Relaxed structures: Pm-3n Mo3Si(100) on Im-3m W(100)

2 cells of Mo3Si(100) on 5 of W(100), with [01-1] along [02-1]; the film is strained by +2.2% and +2.2% in the plane and −0.8% along its normal. The learned potential PET-MAD placed the film on the substrate, for up to three pairs of terminations. DFT then relaxed up to 6 Å on each side of the interface, with the rest of the substrate held and the rest of the film rigid, and the same atoms of each slab alone.

The interface (30 Mo, 10 Si and 40 W atoms), relaxed in r2SCAN+rVV10:
80
Lattice="3.1589 6.3177 0 -6.3177 3.1589 0 0 0 36" pbc="T T F"
W -1.573 1.579 6.516
W -4.732 4.738 6.516
W -1.573 4.738 6.516
W 1.586 4.738 6.516
W -1.573 7.897 6.516
W -6.315 3.159 7.911
W -3.156 3.159 7.911
W 0.002 3.159 7.911
W -3.156 6.318 7.911
W 0.002 6.318 7.911
W -1.579 1.58 9.561
W -4.738 4.738 9.561
W -1.579 4.738 9.561
W 1.58 4.738 9.561
W -1.579 7.897 9.561
W 0 0 11.105
W -3.159 3.159 11.105
W 0 3.159 11.105
W -3.159 6.318 11.105
W 0 6.318 11.105
W -1.581 1.577 12.692
W -4.744 4.735 12.702
W -1.581 4.733 12.702
W 1.582 4.736 12.699
W -1.579 7.891 12.695
W -0.003 0.004 14.283
W -3.157 3.157 14.273
W 0 3.163 14.276
W -3.159 6.324 14.28
W 0.003 6.316 14.276
W -1.583 1.583 15.84
W -1.58 7.885 15.837
W -4.758 4.74 15.867
W -1.579 4.723 15.88
W 1.588 4.731 15.87
W -6.304 3.166 17.426
W -3.211 3.207 17.432
W 0.051 3.194 17.446
W -3.195 6.257 17.444
W 0.014 6.275 17.415
Mo -1.511 1.68 18.848
Mo -1.635 7.753 18.826
Mo 1.581 4.726 19.075
Si -1.638 4.751 19.109
Mo -4.418 5.281 19.904
Si -6.255 3.255 20.19
Mo -3.505 2.941 20.358
Mo 0.272 6.581 20.429
Mo -0.815 2.448 21.226
Mo -2.488 7.115 21.198
Si 1.489 3.25 22.34
Mo -5.19 3.643 22.526
Mo -2.807 4.482 22.487
Mo -0.488 5.19 22.546
Mo 1.941 5.967 22.498
Si -3.228 1.665 22.569
Mo -0.829 2.427 23.661
Mo -2.452 7.179 23.654
Si -0.051 0.066 24.879
Mo -3.605 2.83 24.879
Mo 1.134 4.41 24.879
Si -1.631 4.805 24.879
Mo -4.396 5.203 24.879
Mo 0.342 6.783 24.879
Mo -0.84 2.436 26.126
Mo -2.419 7.174 26.126
Si -3.209 1.648 27.242
Si 1.529 3.227 27.242
Mo -5.19 3.618 27.224
Mo -2.812 4.411 27.225
Mo -0.452 5.198 27.224
Mo 1.926 5.99 27.225
Mo -0.837 2.436 28.666
Mo -2.417 7.174 28.666
Mo -3.627 2.899 29.448
Mo 1.112 4.478 29.448
Mo -4.367 5.134 29.447
Mo 0.371 6.713 29.447
Si -0.05 0.066 29.564
Si -1.629 4.804 29.564

The strained slab of Pm-3n Mo3Si(100) alone (30 Mo and 10 Si atoms), relaxed in r2SCAN+rVV10:
40
Lattice="3.1589 6.3177 0 -6.3177 3.1589 0 0 0 24" pbc="T T F"
Mo -1.276 2.277 6.695
Mo -2.013 7.297 6.697
Si -0.062 0.052 7.699
Si -1.641 4.789 7.699
Mo -3.62 2.825 7.891
Mo 1.114 4.425 7.932
Mo -4.394 5.155 7.93
Mo 0.335 6.754 7.889
Mo -0.832 2.427 8.958
Mo -2.451 7.152 8.96
Si -3.22 1.631 10.234
Si 1.517 3.21 10.227
Mo -5.23 3.6 10.201
Mo -2.795 4.412 10.2
Mo -0.488 5.168 10.201
Mo 1.947 5.979 10.2
Mo -0.845 2.423 11.441
Mo -2.437 7.156 11.442
Si -0.062 0.051 12.61
Mo -3.615 2.815 12.61
Mo 1.123 4.394 12.61
Si -1.641 4.789 12.61
Mo -4.407 5.188 12.61
Mo 0.331 6.767 12.61
Mo -0.85 2.42 13.857
Mo -2.43 7.158 13.857
Si -3.22 1.632 14.972
Si 1.518 3.211 14.972
Mo -5.201 3.602 14.954
Mo -2.823 4.395 14.956
Mo -0.462 5.182 14.954
Mo 1.915 5.974 14.956
Mo -0.848 2.42 16.396
Mo -2.427 7.158 16.396
Mo -3.637 2.883 17.179
Mo 1.101 4.462 17.179
Mo -4.377 5.118 17.178
Mo 0.361 6.697 17.178
Si -0.06 0.05 17.294
Si -1.64 4.788 17.294

The interface (30 Mo, 10 Si and 40 W atoms), relaxed in r2SCAN+rVV10:
80
Lattice="3.1589 6.3177 0 -6.3177 3.1589 0 0 0 38.4" pbc="T T F"
W -1.573 1.579 7.448
W -4.732 4.738 7.448
W -1.573 4.738 7.448
W 1.586 4.738 7.448
W -1.573 7.897 7.448
W -6.315 3.159 8.843
W -3.156 3.159 8.843
W 0.002 3.159 8.843
W -3.156 6.318 8.843
W 0.002 6.318 8.843
W -1.579 1.58 10.494
W -4.738 4.738 10.494
W -1.579 4.738 10.494
W 1.58 4.738 10.494
W -1.579 7.897 10.494
W 0 0 12.037
W -3.159 3.159 12.037
W 0 3.159 12.037
W -3.159 6.318 12.037
W 0 6.318 12.037
W -1.584 1.582 13.635
W -4.742 4.742 13.634
W -1.582 4.736 13.63
W 1.583 4.749 13.627
W -1.579 7.899 13.632
W -0.008 0.011 15.217
W -3.173 3.147 15.209
W -0.009 3.158 15.214
W -3.155 6.325 15.169
W -0.002 6.314 15.216
W -4.75 4.75 16.786
W -1.591 4.718 16.775
W 1.6 4.753 16.791
W -1.57 7.891 16.808
W -1.616 1.588 16.862
W -3.117 6.276 18.213
W -6.233 3.317 18.348
W -3.287 3.127 18.434
W -0.037 3.242 18.424
W -0.038 6.149 18.392
Si -1.839 4.448 20.082
Mo -2.15 1.463 20.254
Mo -1.542 7.198 20.305
Mo 0.177 2.05 20.614
Si 2.744 5.726 20.6
Mo -3.929 6.227 20.552
Mo -4.15 3.414 21.19
Mo 0.387 5.042 21.175
Si -0.295 7.372 22.641
Mo -1.52 3.032 22.669
Mo -2.256 5.384 22.663
Mo -0.726 0.648 22.803
Si 1.28 2.678 22.807
Mo -3.035 7.765 22.794
Mo -4.234 3.441 23.791
Mo 0.455 5.011 23.788
Mo -2.288 1.458 25.082
Mo 0.085 2.252 25.082
Si -1.889 4.224 25.083
Si 2.85 5.804 25.083
Mo -3.867 6.197 25.082
Mo -1.494 6.99 25.082
Mo -4.258 3.436 26.257
Mo 0.48 5.015 26.257
Mo -0.701 0.665 27.495
Si 1.274 2.648 27.491
Mo -1.495 3.048 27.497
Mo -2.28 5.404 27.495
Si -0.306 7.386 27.491
Mo -3.075 7.786 27.497
Mo -4.255 3.434 28.724
Mo 0.483 5.013 28.724
Mo -2.282 1.465 29.837
Mo 0.088 2.254 29.835
Mo -3.862 6.204 29.837
Mo -1.491 6.992 29.835
Si -1.886 4.231 30.003
Si 2.853 5.811 30.003
Mo -4.244 3.428 31.001
Mo 0.495 5.007 31.001

The strained slab of Pm-3n Mo3Si(100) alone (30 Mo and 10 Si atoms), relaxed in r2SCAN+rVV10:
40
Lattice="3.1589 6.3177 0 -6.3177 3.1589 0 0 0 24" pbc="T T F"
Si -1.916 4.241 6.662
Si 2.822 5.821 6.662
Mo -2.265 1.49 6.792
Mo 0.015 2.254 6.792
Mo -3.845 6.228 6.792
Mo -1.565 6.992 6.792
Mo -4.284 3.451 7.529
Mo 0.453 5.032 7.529
Mo -0.727 0.677 9.042
Si 1.243 2.663 9.03
Mo -1.525 3.068 9.041
Mo -2.307 5.415 9.042
Si -0.337 7.401 9.03
Mo -3.105 7.807 9.041
Mo -4.285 3.452 10.101
Mo 0.453 5.031 10.101
Mo -2.314 1.475 11.387
Mo 0.059 2.269 11.387
Si -1.914 4.241 11.388
Si 2.824 5.821 11.388
Mo -3.893 6.214 11.387
Mo -1.52 7.007 11.387
Mo -4.284 3.453 12.562
Mo 0.454 5.032 12.562
Mo -0.727 0.683 13.799
Si 1.248 2.665 13.795
Mo -1.521 3.065 13.801
Mo -2.306 5.421 13.799
Si -0.331 7.403 13.795
Mo -3.101 7.803 13.801
Mo -4.281 3.451 15.028
Mo 0.457 5.03 15.028
Mo -2.308 1.482 16.142
Mo 0.062 2.271 16.14
Mo -3.887 6.221 16.142
Mo -1.517 7.009 16.14
Si -1.911 4.248 16.308
Si 2.827 5.827 16.308
Mo -4.269 3.445 17.306
Mo 0.469 5.024 17.306
